Relaxed structures from a DFT study of gaseous SiCl2(NMe3); name: dichloro(trimethylamine)silicon

They can include metastable forms and fragments. An ion may have rearranged or come apart. Learned potentials proposed many of the starting structures.

The neutral form of SiCl2(NMe3) (3 C, 2 Cl, 9 H, 1 N and 1 Si atoms, singlet), relaxed in ωB97X-D3(BJ):
16
pbc="F F F"
Si -1.278 1.419 0.823
Cl 0.126 2.986 0.452
Cl -0.686 0.89 2.807
C -0.174 0.249 -1.506
N -0.1 -0.021 -0.053
C 1.312 -0.072 0.381
C -0.769 -1.307 0.247
H 0.33 1.199 -1.721
H -1.229 0.328 -1.804
H 0.309 -0.568 -2.068
H 1.788 0.892 0.167
H 1.349 -0.254 1.461
H 1.837 -0.879 -0.156
H -0.287 -2.124 -0.314
H -1.828 -1.236 -0.039
H -0.703 -1.503 1.324

The cation of SiCl2(NMe3) (3 C, 2 Cl, 9 H, 1 N and 1 Si atoms, charge +1, doublet), relaxed in ωB97X-D3(BJ):
16
pbc="F F F"
Si -1.006 1.375 0.88
Cl -0.043 3.072 0.401
Cl -0.861 0.92 2.832
C -0.183 0.265 -1.513
N -0.094 -0.008 -0.039
C 1.345 -0.089 0.374
C -0.781 -1.309 0.262
H 0.343 1.199 -1.743
H -1.239 0.349 -1.803
H 0.284 -0.57 -2.053
H 1.842 0.862 0.146
H 1.403 -0.294 1.45
H 1.823 -0.904 -0.187
H -0.3 -2.104 -0.323
H -1.841 -1.234 -0.017
H -0.693 -1.529 1.333

The anion of SiCl2(NMe3) (3 C, 2 Cl, 9 H, 1 N and 1 Si atoms, charge -1, doublet), relaxed in ωB97X-D3(BJ):
16
pbc="F F F"
Si -1.747 0.751 1.455
Cl 2.207 -0.692 -2.478
Cl -1.106 -0.497 3.119
C -0.573 0.928 -1.031
N -0.322 0.161 0.22
C 1.04 0.49 0.717
C -0.395 -1.292 -0.087
H -0.526 2.002 -0.798
H -1.583 0.686 -1.394
H 0.19 0.654 -1.779
H 1.075 1.563 0.95
H 1.224 -0.08 1.637
H 1.776 0.233 -0.064
H 0.357 -1.531 -0.858
H -1.409 -1.521 -0.445
H -0.207 -1.854 0.836

The neutral form of SiCl(NMe3) (3 C, 1 Cl, 9 H, 1 N and 1 Si atoms, doublet), relaxed in ωB97X-D3(BJ):
15
pbc="F F F"
Si -0.187 -1.271 1.802
Cl -1.082 0.352 2.891
C -1.286 0.282 -0.422
N 0.025 -0.168 0.09
C 0.643 -1.11 -0.864
C 0.918 0.989 0.307
H -1.162 0.801 -1.388
H -1.742 0.957 0.311
H -1.937 -0.593 -0.55
H -0.019 -1.978 -0.991
H 1.603 -1.457 -0.455
H 0.808 -0.621 -1.838
H 1.087 1.525 -0.643
H 0.457 1.662 1.04
H 1.875 0.63 0.708

The cation of SiCl(NMe3) (3 C, 1 Cl, 9 H, 1 N and 1 Si atoms, charge +1, singlet), relaxed in ωB97X-D3(BJ):
15
pbc="F F F"
Si -0.176 -1.191 1.749
Cl -1.041 0.247 2.883
C -1.31 0.278 -0.409
N 0.018 -0.166 0.103
C 0.645 -1.115 -0.866
C 0.924 0.998 0.329
H -1.184 0.715 -1.411
H -1.737 1.024 0.271
H -1.985 -0.589 -0.479
H -0.014 -1.983 -1.009
H 1.613 -1.457 -0.473
H 0.798 -0.607 -1.829
H 1.158 1.467 -0.638
H 0.432 1.725 0.986
H 1.859 0.651 0.793

The anion of SiCl(NMe3) (3 C, 1 Cl, 9 H, 1 N and 1 Si atoms, charge -1, triplet), relaxed in ωB97X-D3(BJ):
15
pbc="F F F"
Si 0.837 -2.53 3.166
Cl 0.79 -0.328 3.513
C -1.157 -0.286 0.261
N -0.168 -0.171 -0.802
C -0.413 0.994 -1.625
C 1.183 -0.159 -0.257
H -1.156 0.596 0.937
H -0.941 -1.17 0.881
H -2.163 -0.394 -0.178
H -1.424 0.944 -2.064
H 0.317 1.038 -2.45
H -0.338 1.949 -1.052
H 1.376 0.734 0.376
H 1.341 -1.046 0.376
H 1.916 -0.172 -1.082
